Relaxed crystal structures

ScTiN2 (R-3m), no spin, relaxed in r2SCAN:
{"group": "R-3m", "cell": {"a": 3.068, "c": 15.154}, "sites": [["Sc", "3a", 0, 0, 0], ["Ti", "3b", 0, 0, 0.5], ["N", "6c", 0, 0, 0.2454]]}

SrScHf2N4 (R-3m), relaxed in r2SCAN:
{"group": "R-3m", "cell": {"a": 3.254, "c": 33.444}, "sites": [["Sr", "3a", 0, 0, 0], ["Sc", "3b", 0, 0, 0.5], ["Hf", "6c", 0, 0, 0.2451], ["N", "6c", 0, 0, 0.1274], ["N", "6c", 0, 0, 0.3876]]}

SrScHf2N4 (R-3m), relaxed in PBEsol:
{"group": "R-3m", "cell": {"a": 3.233, "c": 33.209}, "sites": [["Sr", "3a", 0, 0, 0], ["Sc", "3b", 0, 0, 0.5], ["Hf", "6c", 0, 0, 0.2451], ["N", "6c", 0, 0, 0.1276], ["N", "6c", 0, 0, 0.3873]]}

BaScHf2N4 (P4/nmm), relaxed in r2SCAN:
{"group": "P4/nmm", "origin": 2, "cell": {"a": 4.368, "c": 12.617}, "sites": [["Ba", "2c", 0.25, 0.25, 0.0906], ["Sc", "2c", 0.25, 0.25, 0.3302], ["Hf", "2c", 0.25, 0.25, 0.7279], ["Hf", "2b", 0.75, 0.25, 0.5], ["N", "2c", 0.25, 0.25, 0.4999], ["N", "2c", 0.25, 0.25, 0.8863], ["N", "4f", 0.75, 0.25, 0.6855]]}

LaScHf2N4 (R-3m), relaxed in r2SCAN:
{"group": "R-3m", "cell": {"a": 3.255, "c": 33.665}, "sites": [["La", "3a", 0, 0, 0], ["Sc", "3b", 0, 0, 0.5], ["Hf", "6c", 0, 0, 0.245], ["N", "6c", 0, 0, 0.128], ["N", "6c", 0, 0, 0.3889]]}

CaScHf2N4 (R-3m), relaxed in r2SCAN:
{"group": "R-3m", "cell": {"a": 3.229, "c": 32.389}, "sites": [["Ca", "3a", 0, 0, 0], ["Sc", "3b", 0, 0, 0.5], ["Hf", "6c", 0, 0, 0.2475], ["N", "6c", 0, 0, 0.1258], ["N", "6c", 0, 0, 0.383]]}

SrScZr2N4 (R-3m), relaxed in r2SCAN:
{"group": "R-3m", "cell": {"a": 3.284, "c": 33.549}, "sites": [["Sr", "3a", 0, 0, 0], ["Sc", "3b", 0, 0, 0.5], ["Zr", "6c", 0, 0, 0.2452], ["N", "6c", 0, 0, 0.1279], ["N", "6c", 0, 0, 0.387]]}

SrYScHf2N5 (R3m), relaxed in r2SCAN:
{"group": "R3m", "cell": {"a": 3.29, "c": 41.977}, "sites": [["Sr", "3a", 0, 0, 0], ["Sc", "3a", 0, 0, 0.2004], ["Hf", "3a", 0, 0, 0.4033], ["Hf", "3a", 0, 0, 0.5966], ["Y", "3a", 0, 0, 0.8034], ["N", "3a", 0, 0, 0.1005], ["N", "3a", 0, 0, 0.2902], ["N", "3a", 0, 0, 0.5042], ["N", "3a", 0, 0, 0.7097], ["N", "3a", 0, 0, 0.8994]]}

Sr2ScHf2ON4 (R3m), relaxed in r2SCAN:
{"group": "R3m", "cell": {"a": 3.296, "c": 42.98}, "sites": [["Sr", "3a", 0, 0, 0], ["Sr", "3a", 0, 0, 0.8026], ["Sc", "3a", 0, 0, 0.5978], ["Hf", "3a", 0, 0, 0.2043], ["Hf", "3a", 0, 0, 0.4009], ["N", "3a", 0, 0, 0.0945], ["N", "3a", 0, 0, 0.5118], ["N", "3a", 0, 0, 0.7057], ["N", "3a", 0, 0, 0.9021], ["O", "3a", 0, 0, 0.2923]]}

SrYScHf2N5 (P63mc), relaxed in r2SCAN:
{"group": "P6_3mc", "cell": {"a": 3.286, "c": 28.001}, "sites": [["Sr", "2b", "1/3", "2/3", 0.5], ["Hf", "2a", 0, 0, 0.1051], ["Hf", "2a", 0, 0, 0.3947], ["Y", "2b", "1/3", "2/3", 0.2051], ["Sc", "2b", "1/3", "2/3", 0.8005], ["N", "2b", "1/3", "2/3", 0.0643], ["N", "2b", "1/3", "2/3", 0.6507], ["N", "2a", 0, 0, 0.2564], ["N", "2b", "1/3", "2/3", 0.3492], ["N", "2b", "1/3", "2/3", 0.9354]]}

CaScHf2N4 (P63/mmc), relaxed in r2SCAN:
{"group": "P6_3/mmc", "cell": {"a": 3.223, "c": 21.676}, "sites": [["Sc", "2a", 0, 0, 0], ["Ca", "2c", "1/3", "2/3", 0.25], ["Hf", "4f", "1/3", "2/3", 0.621], ["N", "4f", "1/3", "2/3", 0.0611], ["N", "4e", 0, 0, 0.1748]]}
